Relaxed structures from a DFT study of these cases:
- a Si dangling bond (backed by two Si and one Ge) with added Cl near the interface of HfO2/SiO2 on Si0.75Ge0.25(001) strained to Si
- a Si dangling bond (backed by two Si and one Ge) near the interface of HfO2/SiO2 on Si0.75Ge0.25(001) strained to Si

They can include metastable forms and reference structures, such as a clean host or a free molecule. Learned potentials proposed many of the starting structures, and made any amorphous part.

A periodic cell (ClGe22H3Hf33O130Si100), relaxed in r2SCAN:
289
Lattice="10.8885 0 0 0 10.8885 0 1.0626 -0.3853 38.1647" pbc="T T T"
O 2.839 2.768 0.082
O 8.306 8.139 0.129
Si 4.045 3.865 0.224
Si 9.473 9.273 0.201
Si 1.59 1.751 0.328
Si 1.994 7.059 0.294
Si 4.065 9.391 0.279
Si 7.201 6.983 0.402
Si 7.5 1.804 0.487
Si 9.139 3.574 0.485
Ge 2.822 0.059 1.54
Si 0.239 8.139 1.498
Si 8.511 0.054 1.635
Si 5.673 2.776 1.607
Si 3.066 5.508 1.638
Ge 5.583 8.182 1.628
Ge 8.299 5.392 1.733
Ge 0.062 2.756 1.764
Si 4.289 1.377 2.935
Ge 1.552 4.213 2.995
Si 9.803 6.792 2.96
Si 1.514 9.523 2.968
Ge 7.014 9.616 2.966
Si 6.91 4.093 3.133
Si 4.33 6.809 3.109
Si 9.761 1.296 3.174
Ge 8.396 8.162 4.344
Si 5.607 0.043 4.37
Ge 2.926 2.737 4.354
Si 8.339 2.715 4.425
Si 0.196 5.509 4.432
Si 2.905 8.201 4.367
Si 0.252 -0.044 4.467
Si 5.644 5.474 4.511
Si 1.582 1.369 5.799
Si 6.968 1.37 5.751
Si 4.251 4.106 5.782
Si 9.727 4.098 5.776
Si 7.034 6.832 5.82
Si 1.559 6.855 5.753
Si 4.278 9.55 5.763
Si 9.733 9.521 5.771
Ge 8.347 0.004 7.133
Ge 5.604 2.719 7.142
Si 2.958 0.043 7.161
Si 0.202 2.733 7.154
Ge 2.897 5.482 7.158
Si 8.402 5.474 7.167
Ge 11.06 8.148 7.167
Si 5.648 8.196 7.16
Si 9.727 1.372 8.52
Si 1.534 4.105 8.545
Ge 6.991 4.122 8.537
Si 4.307 6.82 8.54
Ge 1.561 9.568 8.537
Si 4.284 1.371 8.582
Si 9.714 6.799 8.597
Si 6.998 9.536 8.557
Si 5.681 0.028 9.929
Si 11.026 0.002 9.903
Ge 8.351 2.701 9.945
Si 2.938 2.791 9.896
Si 11.084 5.445 9.947
Si 5.623 5.471 9.94
Si 8.347 8.183 9.939
Ge 2.95 8.173 9.95
Si 1.537 1.398 11.127
Si 4.3 4.112 11.349
Si 9.69 4.114 11.287
Si 1.55 6.803 11.323
Si 6.973 6.829 11.29
Si 9.683 9.543 11.344
Si 4.359 9.56 11.281
Si 6.993 1.342 11.391
Ge 2.938 0.1 12.498
Ge 11.044 2.658 12.548
Si 2.964 5.523 12.697
Ge 8.319 5.471 12.699
Ge 5.663 8.189 12.749
Si 11.076 8.175 12.672
Si 8.328 -0.024 12.793
Si 5.654 2.733 12.755
Ge 1.555 4.065 13.889
Si 1.621 9.588 13.866
Si 4.271 1.333 14.055
Si 9.758 1.315 14.068
Si 9.733 6.845 14.08
Si 6.974 4.093 14.17
Si 4.222 6.893 14.181
Ge 7.033 9.518 14.347
Si 2.634 2.496 15.238
Si 10.911 5.209 15.234
Si 0.534 0.171 15.301
Si 8.704 2.96 15.333
Si 3.223 8.741 15.334
Si 5.017 10.389 15.346
Si 5.829 5.751 15.453
Si 8.246 7.827 15.634
O 1.564 1.365 15.741
O 9.808 4.1 15.8
O 7.052 6.747 15.885
H 0.79 5.821 16.339
O 3.063 3.299 16.581
O 8.187 2.184 16.675
O 11.176 10.241 16.706
O 2.464 8.652 16.817
O 5.108 5.409 16.875
O 8.891 8.068 17.129
Cl 5.256 0.052 17.331
Si 1.268 9.364 17.681
O 6.489 3.559 18.04
Si 2.597 3.378 18.128
Si 7.869 2.72 18.171
O 1.076 3.984 18.236
O 10.035 5.909 18.168
Si 5.32 4.65 18.279
Si 9.783 7.497 18.369
O 11.215 8.249 18.381
O 9.238 3.47 18.655
O 2.675 1.905 18.755
O 3.835 4.211 18.797
Si 10.511 4.491 18.816
O 1.946 10.264 18.84
O 7.468 1.53 19.162
O 5.952 5.574 19.451
Si 2.064 0.753 19.688
O 9.004 7.739 19.799
O 0.564 1.277 20.057
O 6.675 10.083 20.163
Si 7.539 0.556 20.434
O 10.735 4.732 20.388
O 9.131 0.251 20.62
O 2.927 0.562 21.037
Si 6.389 5.185 20.965
Si 10.395 1.03 21.227
O 7.834 4.529 21.238
Si 9.197 7.989 21.395
Hf 6 8.799 21.475
O 5.286 4.152 21.595
O 6.385 6.657 21.671
O 7.08 1.22 21.825
O 3.253 5.752 21.824
O 10.366 8.951 21.756
Hf 9.719 4.46 21.993
O 4.15 8.226 22.049
O 10.033 2.413 22.072
O 9.323 6.576 22.244
O 7.856 8.566 22.223
O 2.853 3.134 22.325
O 1.551 7.691 22.313
Si 3.89 4.358 22.351
O 11.054 0.277 22.504
Si 3.014 7.178 22.533
O 5.393 10.273 22.742
Hf 3.147 1.026 22.948
O 11.294 4.81 23.309
Hf 0.695 9.227 23.29
Hf 7.58 6.63 23.495
O 2.586 9.948 23.454
Hf 6.577 0.843 23.705
O 4.9 1.95 23.749
O 1.594 1.808 23.9
O 3.84 4.592 24.009
O 6.47 5 23.98
Hf 10.436 1.533 24.125
O 8.86 4.856 24.112
O 8.411 1.973 24.178
O 3.345 7.198 24.209
O 5.879 7.607 24.205
Hf 1.847 3.822 24.335
Hf 4.438 9.185 24.289
O 11.462 7.82 24.823
Hf 10.429 6.025 24.896
O 10.635 10.592 24.897
O 8.729 7.444 24.95
Hf 5.038 5.914 25.145
O 6.219 10.136 25.058
O 3.716 0.328 25.223
Hf 7.503 3.599 25.174
O 10.999 3.067 25.421
O 1.379 5.472 25.63
O 6.578 1.663 25.712
Hf 4.539 2.19 25.884
O 2.716 3.004 26.062
O 5.587 4.003 26.091
Hf 2.155 7.308 26.172
O 3.714 8.763 26.192
O 6.698 6.261 26.484
O 3.758 6.013 26.669
O 8.601 9.759 26.686
O 9.787 5.984 26.77
Hf 6.816 -0.257 26.921
Hf 8.296 7.576 26.945
O 1.454 0.766 27.01
O 1.278 9.109 27.03
Hf 10.52 10.41 26.95
O 7.995 3.747 27.067
Hf 3.018 10.464 27.065
O 9.922 1.443 27.192
Hf 0.937 2.705 27.317
O 4.689 0.879 27.516
O 6.492 8.803 27.719
Hf 6.507 4.904 28.051
O 1.942 6.892 28.232
O 9.971 7.933 28.182
O 7.265 1.121 28.354
O 10.388 3.902 28.363
Hf 8.874 2.484 28.537
O 2.238 3.779 28.48
O 4.901 3.656 28.612
Hf 3.376 5.46 28.652
O 8.02 6.16 28.709
Hf 9.952 5.843 28.911
O 5.221 6.375 29.008
O 2.767 9.709 29.028
O 10.616 10.323 29.034
Hf 0.831 8.5 29.138
Hf 5.595 1.869 29.362
O 0.92 1.855 29.507
Hf 5.761 8.314 29.548
O 7.295 3.457 29.562
O 5.407 10.471 29.819
O 3.726 1.495 30.056
O 11.065 6.925 30.275
O 9.274 1.869 30.433
Hf 2.353 2.956 30.359
O 2.902 5.1 30.54
O 7.378 8.19 30.526
Hf 10.895 0.478 30.744
Hf 3.604 10.35 30.679
O 9.531 4.655 30.893
O 4.398 8.456 31.048
O 0.913 9.349 31.047
O 5.845 2.493 31.396
Hf 7.923 3.231 31.552
O 1.942 0.844 31.759
O 1.048 3.676 31.81
Si 10.569 4.491 32.112
Si 7.704 8.391 32.095
O 3.494 3.366 32.23
O 7.066 4.917 32.225
Hf 11.156 7.856 32.299
O 9.874 0.08 32.435
O 2.384 7.2 32.418
O 9.164 7.83 32.363
O 7.454 9.939 32.466
Hf 2.505 5.171 32.615
Si 4.826 2.588 32.671
O 7.798 1.693 32.786
O 11.226 5.8 32.781
O 6.491 7.578 32.911
O 3.206 9.825 32.859
O 4.257 1.104 33.043
Si 8.4 0.233 33.077
Si 2.743 0.463 33.147
O 4.715 5.93 33.094
Hf 4.046 7.938 33.117
O 9.745 3.573 33.209
Si 6.365 5.925 33.241
O 5.434 3.309 34.003
O 11.19 8.71 34.09
O 1.916 0.769 34.464
O 2.429 5.175 34.578
O 8.252 0.049 34.701
O 7.175 5.824 34.655
Si 9.967 3.421 34.871
O 3.406 7.589 34.974
O 11.495 2.873 35.207
O 8.775 2.492 35.411
O 9.627 4.9 35.413
O 9.249 7.456 35.395
O 3.477 2.532 35.48
Si 5.104 2.786 35.529
Si 10.749 8.124 35.519
Si 1.944 1.952 35.582
Si 8.479 6.047 35.61
Si 2.428 6.427 35.598
Si 7.793 1.224 35.709
O 6.181 1.552 35.663
O 11.81 6.959 35.88
O 5.438 3.781 36.781
O 10.808 9.199 36.769
O 1.847 1.264 37.045
O 2.836 5.852 37.068
O 7.864 5.971 37.113
O 8.115 0.759 37.213
H 5.78 9.579 37.237
H 10.702 3.626 37.333
O 4.012 7.909 37.969

A periodic cell (ClGe22H3Hf33O130Si100), relaxed in HSE06:
289
Lattice="10.8885 0 0 0 10.8885 0 1.0626 -0.3853 38.1647" pbc="T T T"
O 2.84 2.757 0.107
Si 4.043 3.853 0.238
O 8.309 8.134 0.156
Si 9.475 9.264 0.215
Si 1.594 1.74 0.341
Si 1.995 7.06 0.3
Si 4.062 9.389 0.29
Si 7.201 6.981 0.414
Si 7.493 1.797 0.505
Si 9.128 3.561 0.506
Si 0.241 8.133 1.509
Si 8.509 0.045 1.643
Ge 2.822 0.052 1.558
Si 5.67 2.769 1.624
Si 3.064 5.504 1.641
Ge 5.579 8.177 1.639
Ge 8.295 5.385 1.746
Ge 0.058 2.746 1.773
Si 4.289 1.37 2.948
Ge 1.549 4.21 2.997
Si 9.805 6.785 2.966
Si 1.511 9.516 2.979
Ge 7.011 9.611 2.974
Si 6.906 4.087 3.144
Si 4.327 6.799 3.116
Si 9.758 1.285 3.182
Ge 8.395 8.154 4.346
Si 5.605 0.037 4.377
Ge 2.922 2.733 4.356
Si 8.338 2.708 4.427
Si 0.193 5.502 4.436
Si 2.904 8.194 4.37
Si 5.641 5.468 4.519
Si 0.25 10.836 4.474
Si 1.579 1.364 5.801
Si 6.966 1.364 5.751
Si 4.247 4.101 5.784
Si 9.725 4.091 5.776
Si 1.557 6.849 5.752
Si 7.033 6.826 5.822
Si 4.276 9.543 5.766
Si 9.731 9.514 5.773
Ge 8.345 -0.001 7.131
Ge 5.601 2.713 7.14
Si 2.957 0.038 7.158
Si 0.199 2.728 7.153
Ge 2.894 5.477 7.157
Si 8.401 5.468 7.164
Ge 11.058 8.141 7.166
Si 5.646 8.191 7.159
Si 9.727 1.367 8.516
Si 1.53 4.099 8.541
Ge 6.989 4.117 8.533
Si 4.307 6.816 8.535
Ge 1.56 9.564 8.533
Si 4.281 1.364 8.58
Si 9.712 6.792 8.594
Si 6.996 9.531 8.553
Si 5.679 0.022 9.923
Si 11.023 -0.002 9.896
Ge 8.349 2.696 9.94
Si 2.936 2.788 9.889
Si 11.084 5.44 9.941
Si 5.62 5.466 9.931
Ge 2.95 8.169 9.944
Si 8.346 8.178 9.93
Si 1.535 1.393 11.114
Si 4.298 4.108 11.339
Si 9.689 4.111 11.277
Si 1.549 6.799 11.315
Si 6.97 6.825 11.274
Si 9.681 9.54 11.332
Si 4.361 9.556 11.274
Si 6.989 1.337 11.384
Ge 2.939 0.099 12.487
Ge 11.041 2.651 12.534
Si 5.65 2.729 12.742
Si 2.967 5.524 12.684
Ge 8.317 5.471 12.681
Ge 5.664 8.182 12.736
Si 11.073 8.172 12.657
Si 8.327 -0.03 12.779
Si 1.619 9.585 13.847
Ge 1.556 4.064 13.867
Si 4.27 1.331 14.046
Si 9.753 1.31 14.054
Si 6.972 4.093 14.147
Si 9.728 6.845 14.062
Si 4.225 6.889 14.171
Ge 7.035 9.509 14.327
Si 2.629 2.495 15.222
Si 10.904 5.205 15.208
Si 0.534 0.169 15.278
Si 8.696 2.959 15.31
Si 3.222 8.739 15.311
Si 5.019 10.379 15.32
Si 5.835 5.747 15.44
Si 8.246 7.823 15.623
O 1.558 1.366 15.708
O 9.799 4.099 15.761
O 7.055 6.744 15.866
H 0.772 5.81 16.322
O 3.044 3.295 16.567
O 8.176 2.197 16.656
O 11.184 10.245 16.685
O 2.468 8.658 16.795
O 5.128 5.391 16.862
O 8.893 8.062 17.116
Cl 5.279 0.009 17.305
Si 1.276 9.371 17.659
Si 2.589 3.384 18.114
O 6.483 3.541 18.055
Si 7.873 2.72 18.157
O 1.076 3.999 18.231
O 10.048 5.922 18.167
Si 5.322 4.641 18.271
Si 9.792 7.507 18.358
O 11.22 8.26 18.357
O 9.236 3.486 18.625
O 2.655 1.915 18.747
O 3.833 4.21 18.774
Si 10.51 4.499 18.807
O 1.951 10.271 18.818
O 7.503 1.52 19.145
O 5.947 5.564 19.447
Si 2.055 0.755 19.673
O 9.025 7.756 19.792
O 11.44 1.258 20.048
O 6.673 10.09 20.153
Si 7.54 0.558 20.426
O 10.717 4.72 20.381
O 9.125 0.245 20.638
O 2.918 0.576 21.021
Si 6.378 5.186 20.963
Si 10.392 1.025 21.226
O 7.819 4.533 21.248
Si 9.196 7.986 21.39
Hf 5.996 8.798 21.456
O 5.271 4.164 21.596
O 6.371 6.658 21.663
O 7.067 1.226 21.808
O 3.244 5.764 21.834
O 10.354 8.944 21.789
Hf 9.708 4.46 21.99
O 4.154 8.232 22.05
O 10.035 2.409 22.068
O 9.313 6.571 22.23
O 7.847 8.553 22.203
O 2.847 3.151 22.33
O 1.558 7.711 22.315
Si 3.881 4.373 22.356
O 11.057 0.28 22.503
Si 3.016 7.193 22.537
O 5.417 10.258 22.741
Hf 3.129 1.038 22.93
O 11.274 4.806 23.313
Hf 0.701 9.237 23.298
O 2.597 9.962 23.448
Hf 7.572 6.632 23.486
Hf 6.574 0.848 23.691
O 4.882 1.933 23.737
O 1.586 1.824 23.888
O 3.836 4.602 24.011
O 6.466 5.007 23.99
Hf 10.436 1.545 24.117
O 8.85 4.863 24.108
O 8.406 1.982 24.173
O 3.346 7.212 24.21
O 5.877 7.605 24.212
Hf 1.841 3.833 24.34
Hf 4.443 9.194 24.29
O 11.459 7.828 24.826
Hf 10.421 6.033 24.892
O 8.723 7.436 24.945
O 10.639 10.612 24.899
O 6.218 10.152 25.059
O 3.71 0.328 25.238
Hf 7.496 3.607 25.18
Hf 5.038 5.916 25.154
O 11.002 3.065 25.424
O 1.371 5.484 25.62
O 6.568 1.677 25.69
Hf 4.531 2.185 25.87
O 2.71 3.008 26.057
O 5.581 4.006 26.096
Hf 2.153 7.314 26.175
O 3.706 8.771 26.19
O 6.694 6.265 26.494
O 3.75 6.023 26.672
O 8.608 9.763 26.684
O 9.783 5.993 26.768
Hf 6.825 -0.25 26.918
Hf 8.298 7.575 26.944
O 1.456 0.77 27.023
O 1.279 9.117 27.038
Hf 10.526 10.424 26.953
O 7.982 3.75 27.075
Hf 3.019 10.467 27.076
O 9.928 1.452 27.206
Hf 0.935 2.707 27.323
O 4.69 0.897 27.514
O 6.504 8.818 27.726
Hf 6.507 4.913 28.06
O 1.939 6.896 28.231
O 9.973 7.927 28.184
O 7.259 1.135 28.345
O 10.384 3.909 28.364
Hf 8.871 2.493 28.543
O 2.239 3.779 28.484
O 4.905 3.676 28.633
Hf 3.375 5.463 28.655
O 8.022 6.168 28.709
Hf 9.954 5.852 28.908
O 5.214 6.392 29.009
O 2.769 9.71 29.04
O 10.619 10.322 29.032
Hf 0.829 8.504 29.139
Hf 5.593 1.877 29.363
O 0.918 1.862 29.523
O 7.295 3.458 29.572
Hf 5.767 8.328 29.554
O 5.403 10.477 29.811
O 3.729 1.502 30.062
O 11.062 6.929 30.275
O 9.264 1.863 30.431
Hf 2.354 2.963 30.365
O 2.892 5.098 30.539
O 7.378 8.208 30.538
Hf 10.89 0.477 30.745
Hf 3.609 10.36 30.686
O 9.54 4.638 30.918
O 0.897 9.349 31.047
O 4.413 8.476 31.061
O 5.852 2.486 31.407
Hf 7.926 3.23 31.561
O 1.945 0.836 31.763
O 1.062 3.677 31.826
Si 10.582 4.484 32.131
Si 7.713 8.399 32.103
O 3.509 3.378 32.224
O 7.072 4.913 32.247
Hf 11.159 7.854 32.304
O 9.878 0.088 32.44
O 2.397 7.204 32.422
O 9.171 7.837 32.362
O 7.466 9.943 32.484
Hf 2.515 5.178 32.618
Si 4.828 2.589 32.675
O 7.814 1.697 32.797
O 11.24 5.8 32.777
O 6.507 7.581 32.918
O 3.213 9.831 32.863
O 4.249 1.11 33.041
Si 8.411 0.238 33.088
O 4.732 5.944 33.105
Hf 4.056 7.943 33.124
Si 2.742 0.464 33.152
O 9.774 3.573 33.239
Si 6.38 5.932 33.253
O 5.425 3.299 34.014
O 11.186 8.701 34.099
O 1.918 0.773 34.467
O 2.441 5.19 34.579
O 8.264 0.053 34.711
O 7.187 5.833 34.666
Si 9.983 3.417 34.897
O 3.42 7.597 34.98
O 11.508 2.869 35.242
O 8.796 2.483 35.429
O 9.627 4.891 35.44
O 9.264 7.445 35.412
O 3.485 2.515 35.498
Si 5.108 2.773 35.54
Si 10.758 8.12 35.531
Si 1.953 1.94 35.599
Si 8.486 6.044 35.627
Si 2.444 6.437 35.601
Si 7.805 1.224 35.72
O 6.195 1.55 35.665
O 11.828 6.967 35.887
O 5.439 3.758 36.798
O 10.81 9.187 36.785
O 1.864 1.242 37.056
O 2.846 5.862 37.071
O 7.866 5.976 37.124
O 8.111 0.765 37.227
H 5.777 9.578 37.25
H 10.682 3.608 37.351
O 4.005 7.915 37.986
